Relaxed surfaces of Pb3O2Se (Cmcm)

Miller indices refer to the conventional cell with roughly a = 8.5 Å, b = 11.7 Å, c = 5.9 Å. A slab's termination, or an adsorbate's site, needn't be the most stable one. Unless it was free, the lattice is the bulk crystal's, which may come from another functional.

A (110) slab (8 O, 12 Pb and 4 Se atoms), relaxed in r2SCAN with the first 10 atoms held:
24
Lattice="5.9215 0 0 0 7.2913 0 0 0 26.7992" pbc="T T F"
Pb 1.48 2.351 11.058
O 0 4.052 11.125
O 2.961 4.052 11.125
Se 4.441 0.13 11.762
Pb 4.441 4.679 12.709
Pb 1.48 0.2 14.091
Se 1.48 4.749 15.037
O 0 0.827 15.674
O 2.961 0.827 15.674
Pb 4.441 2.528 15.741
Pb 1.48 4.972 7.236
Se 1.48 2.313 8.234
O 2.965 5.666 8.736
O 5.917 5.666 8.736
Pb 4.441 0.102 8.842
Pb 4.441 3.813 9.25
Pb 1.48 5.875 10.654
Pb 4.441 6.295 16.145
Pb 1.48 1.066 17.549
Pb 1.48 4.777 17.957
O 0.004 6.504 18.064
O 2.957 6.504 18.064
Se 4.441 2.566 18.565
Pb 4.441 7.198 19.563

A (310) slab (16 O, 24 Pb and 8 Se atoms), relaxed in r2SCAN with the first 20 atoms held:
48
Lattice="5.9215 0 0 0 18.335 0 0 0 27.8755" pbc="T T F"
Pb 1.48 11.586 11.8
Se 1.48 3.725 11.853
Pb 4.441 5.553 12.285
Pb 4.441 14.363 12.457
Pb 1.48 17.489 12.682
Pb 1.48 7.963 12.854
Pb 4.441 1.931 13.339
Se 4.441 9.791 13.287
O 0 0.329 13.915
O 2.961 0.329 13.915
O 0 6.43 13.961
O 2.961 6.43 13.961
Pb 1.48 4.827 14.537
Se 1.48 15.302 14.589
Pb 4.441 17.13 15.021
Pb 4.441 7.605 15.193
Pb 1.48 10.73 15.419
Pb 1.48 1.205 15.591
Se 4.441 3.033 16.023
Pb 4.441 13.508 16.075
Pb 1.48 12.62 7.264
Pb 4.441 15.473 7.939
O 0 13.861 8.372
O 2.961 13.861 8.372
Se 1.48 10.553 9.157
Pb 4.441 12.295 9.563
Pb 1.48 5.845 10.001
Pb 1.48 14.737 10.141
Pb 4.441 8.699 10.59
Se 4.441 16.458 10.558
O 0.004 7.082 11.136
O 2.957 7.082 11.136
O 0.001 13.193 11.204
O 2.96 13.193 11.204
O 2.961 11.9 16.672
O 5.921 11.9 16.672
O 2.965 18.012 16.739
O 5.918 18.012 16.739
Se 1.48 8.635 17.317
Pb 1.48 16.395 17.285
Pb 4.441 10.356 17.735
Pb 4.441 0.914 17.875
Pb 1.48 12.798 18.312
Se 4.441 14.541 18.718
O 0 11.232 19.503
O 2.96 11.232 19.503
Pb 1.48 9.621 19.936
Pb 4.441 12.474 20.611

A (100) slab (12 O, 18 Pb and 6 Se atoms), relaxed in r2SCAN with the first 16 atoms held:
36
Lattice="5.9215 0 0 0 11.8956 0 0 0 27.5717" pbc="T T F"
Pb 4.441 1.427 11.427
Pb 1.48 10.469 11.427
Pb 1.48 4.521 11.927
Pb 4.441 7.375 11.927
O 0 0 12.356
O 2.961 0 12.356
Pb 1.48 1.238 13.786
Se 4.441 3.117 13.786
Se 1.48 8.779 13.786
Pb 4.441 10.657 13.786
O 0 0 15.215
O 2.961 0 15.215
Pb 1.48 4.521 15.645
Pb 4.441 7.375 15.645
Pb 4.441 1.427 16.144
Pb 1.48 10.469 16.144
Pb 1.48 4.48 7.277
Pb 4.441 7.416 7.277
O 0 5.948 8.065
O 2.961 5.948 8.065
Se 1.48 2.91 9.597
Pb 4.441 4.692 9.586
Pb 1.48 7.203 9.586
Se 4.441 8.986 9.597
O 0 5.948 10.974
O 2.961 5.948 10.974
O 0 5.948 16.597
O 2.961 5.948 16.597
Se 1.48 2.91 17.974
Pb 4.441 4.692 17.986
Pb 1.48 7.203 17.986
Se 4.441 8.986 17.974
O 0 5.948 19.506
O 2.961 5.948 19.506
Pb 1.48 4.48 20.295
Pb 4.441 7.416 20.295

A (130) slab (12 O, 18 Pb and 6 Se atoms), relaxed in r2SCAN with the first 14 atoms held:
36
Lattice="5.9215 0 0 0 13.9806 0 0 0 27.2379" pbc="T T F"
Pb 1.48 7.874 11.324
Pb 4.441 12.453 12.325
Pb 4.441 5.82 12.498
Se 4.441 1.326 12.851
O 0 7.641 13.011
O 2.961 7.641 13.011
Pb 1.48 3.606 13.331
Pb 4.441 9.089 13.907
O 0 5.054 14.227
O 2.961 5.054 14.227
Se 1.48 11.368 14.387
Pb 1.48 6.874 14.739
Pb 1.48 0.241 14.913
Pb 4.441 4.82 15.914
Se 1.48 12.953 7.314
Pb 1.48 1.704 7.795
Pb 4.441 13.55 8.847
O 2.969 1.419 9.438
O 5.913 1.419 9.438
Pb 1.48 11.404 9.601
Pb 4.441 2.841 10.373
O 2.971 12.713 10.625
O 5.911 12.713 10.625
Se 1.48 5.054 10.894
Pb 1.48 0.563 11.141
Pb 4.441 12.132 16.097
Se 4.441 7.641 16.344
O 0.01 13.962 16.613
O 2.951 13.962 16.613
Pb 1.48 9.853 16.864
Pb 4.441 1.29 17.637
O 0.008 11.275 17.8
O 2.953 11.275 17.8
Pb 1.48 13.125 18.391
Pb 4.441 10.99 19.443
Se 4.441 13.722 19.924
